Relaxed structures: Imma Ca3GeO(001) on Fm-3m Mg2Si(110)

1 cell of Ca3GeO(001) on 2 of Mg2Si(110), with [100] along [001]; the film is strained by −4.8% and −4.8% in the plane and +2.9% along its normal. The learned potential PET-MAD placed the film on the substrate, for up to three pairs of terminations. DFT then relaxed up to 6 Å on each side of the interface, with the rest of the substrate held and the rest of the film rigid, and the same atoms of each slab alone.

The interface (42 Ca, 14 Ge, 40 Mg, 14 O and 20 Si atoms), relaxed in r2SCAN+rVV10:
130
Lattice="0 6.3218 0 -8.9404 0 0 0 0 60.48" pbc="T T F"
Si -6.707 3.16 7.692
Si -2.237 3.16 7.692
Mg -4.471 1.705 7.807
Mg -0.001 1.705 7.807
Mg -4.471 4.61 7.812
Mg -0.001 4.61 7.812
Si -8.939 0.001 9.908
Si -4.469 0.001 9.908
Mg -6.704 1.607 9.929
Mg -2.234 1.607 9.929
Mg -6.704 4.716 9.931
Mg -2.233 4.716 9.931
Mg -4.47 1.58 12.182
Mg 0 1.58 12.182
Si -6.705 3.161 12.182
Si -2.235 3.161 12.182
Mg -4.47 4.741 12.182
Mg 0 4.741 12.182
Si -4.47 0 14.417
Si 0 0 14.417
Mg -6.705 1.58 14.417
Mg -2.235 1.58 14.417
Mg -6.705 4.741 14.417
Mg -2.235 4.741 14.417
Mg -4.47 1.58 16.652
Mg 0 1.58 16.652
Si -6.705 3.161 16.652
Si -2.235 3.161 16.652
Mg -4.47 4.741 16.652
Mg 0 4.741 16.652
Si -4.47 0 18.887
Si 0 0 18.887
Mg -6.705 1.58 18.887
Mg -2.235 1.58 18.887
Mg -6.705 4.741 18.887
Mg -2.235 4.741 18.887
Mg -4.47 1.58 21.122
Mg 0 1.58 21.122
Si -6.705 3.161 21.122
Si -2.235 3.161 21.122
Mg -4.47 4.741 21.122
Mg 0 4.741 21.122
Si -4.467 0.004 23.333
Si -0.002 0.004 23.333
Mg -2.235 4.748 23.348
Mg -6.705 4.751 23.347
Mg -6.705 1.574 23.362
Mg -2.235 1.581 23.371
Mg -4.457 4.704 25.509
Mg -0.011 4.704 25.509
Si -6.704 3.116 25.618
Mg -4.464 1.512 25.661
Mg -0.004 1.512 25.661
Si -2.234 3.111 25.664
Mg -6.704 5.074 27.353
Mg -2.233 5.074 27.422
Si -8.922 0.029 27.867
Si -4.485 0.029 27.867
Mg -6.704 1.748 28.126
Mg -2.232 1.664 28.257
Ca -4.445 3.779 29.661
Ca -0.018 3.78 29.665
Ca -6.7 5.952 30.546
Ca -2.231 5.877 30.908
Ge -6.701 2.622 30.977
Ge -2.232 2.599 31.051
O -8.894 5.583 31.136
O -4.507 5.583 31.135
Ca -8.8 1.012 32.571
Ca -4.601 1.006 32.578
Ca -4.654 4.247 32.851
Ca -8.749 4.253 32.858
Ca -2.23 2.537 34.071
Ge -2.231 5.73 34.338
O -4.46 2.542 34.427
O -0.001 2.54 34.427
Ge -6.699 5.751 34.51
Ca -6.7 2.493 34.753
Ca -4.246 0.975 36.136
Ca -0.21 0.955 36.119
Ca -4.248 4.137 36.121
Ca -0.217 4.117 36.137
Ca -6.701 5.706 37.483
Ge -6.703 2.546 37.799
O -8.936 5.706 37.844
O -4.466 5.707 37.843
Ge -2.232 2.546 37.885
Ca -2.23 5.708 38.204
Ca -8.718 0.976 39.552
Ca -4.687 0.956 39.568
Ca -8.716 4.136 39.567
Ca -4.68 4.116 39.551
Ca -2.231 2.545 40.915
Ge -2.233 5.707 41.23
O -8.937 2.546 41.274
O -4.466 2.545 41.275
Ge -6.702 5.707 41.317
Ca -6.7 2.547 41.635
Ca -4.246 0.975 42.999
Ca -0.21 0.955 42.982
Ca -4.248 4.137 42.984
Ca -0.217 4.117 43
Ca -6.701 5.706 44.346
Ge -6.703 2.546 44.662
Ge -2.232 2.546 44.748
O -8.936 5.706 44.707
O -4.466 5.707 44.706
Ca -2.23 5.708 45.067
Ca -8.718 0.976 46.416
Ca -4.687 0.956 46.431
Ca -8.716 4.136 46.43
Ca -4.68 4.116 46.414
Ca -2.232 2.497 47.875
O -8.925 2.548 48.111
O -4.481 2.546 48.112
Ge -2.233 5.742 48.056
Ge -6.702 5.729 48.194
Ca -6.702 2.553 48.435
Ca -4.303 4.254 49.702
Ca -0.164 4.25 49.707
Ca -4.367 0.985 49.946
Ca -0.094 0.982 49.939
Ge -2.231 2.59 51.324
Ge -6.704 2.574 51.37
O -4.43 5.51 51.632
O -0.044 5.51 51.634
Ca -6.705 5.845 51.683
Ca -2.233 5.963 52.051
Ca -8.937 3.522 52.83
Ca -4.472 3.525 52.827

The strained slab of Imma Ca3GeO(001) alone (42 Ca, 14 Ge and 14 O atoms), relaxed in r2SCAN+rVV10:
70
Lattice="0 6.3218 0 -8.9404 0 0 0 0 38.4" pbc="T T F"
Ca -4.443 3.491 7.646
Ca -0.007 3.492 7.648
Ca -6.695 5.928 8.478
O -8.895 5.477 8.848
O -4.496 5.476 8.847
Ca -2.226 5.831 8.808
Ge -6.695 2.563 9.126
Ge -2.226 2.558 9.133
Ca -4.562 0.949 10.543
Ca -8.829 0.952 10.537
Ca -8.779 4.218 10.756
Ca -4.612 4.215 10.75
Ca -2.224 2.52 12.064
Ge -2.225 5.704 12.252
O -4.45 2.519 12.361
O 0.001 2.516 12.361
Ge -6.694 5.714 12.412
Ca -6.695 2.48 12.618
Ca -0.204 0.929 14.044
Ca -4.242 4.111 14.046
Ca -4.239 0.949 14.061
Ca -0.21 4.091 14.062
Ca -6.695 5.68 15.409
Ge -6.697 2.52 15.724
Ge -2.225 2.52 15.811
O -8.93 5.68 15.769
O -4.46 5.681 15.768
Ca -2.224 5.682 16.129
Ca -8.712 0.95 17.478
Ca -4.68 0.93 17.494
Ca -8.71 4.11 17.492
Ca -4.674 4.09 17.476
Ca -2.224 2.519 18.84
O -8.93 2.52 19.2
O -4.459 2.519 19.2
Ge -6.696 5.681 19.242
Ge -2.226 5.681 19.156
Ca -6.694 2.521 19.561
Ca -4.239 0.949 20.924
Ca -0.204 0.929 20.907
Ca -4.242 4.111 20.909
Ca -0.21 4.091 20.925
Ca -6.695 5.68 22.272
Ge -6.697 2.52 22.587
O -8.93 5.68 22.632
O -4.46 5.681 22.631
Ge -2.225 2.52 22.674
Ca -2.224 5.682 22.992
Ca -8.712 0.95 24.341
Ca -4.674 4.09 24.339
Ca -4.68 0.93 24.357
Ca -8.71 4.11 24.356
Ca -2.225 2.471 25.8
O -8.918 2.522 26.037
O -4.475 2.519 26.037
Ge -2.226 5.715 25.981
Ge -6.696 5.703 26.119
Ca -6.695 2.527 26.361
Ca -4.296 4.228 27.627
Ca -0.158 4.224 27.633
Ca -4.361 0.959 27.871
Ca -0.088 0.956 27.864
Ge -2.224 2.564 29.249
Ge -6.697 2.548 29.296
O -4.423 5.484 29.557
O -0.037 5.484 29.559
Ca -6.698 5.819 29.608
Ca -2.227 5.937 29.977
Ca -8.931 3.496 30.756
Ca -4.466 3.499 30.752
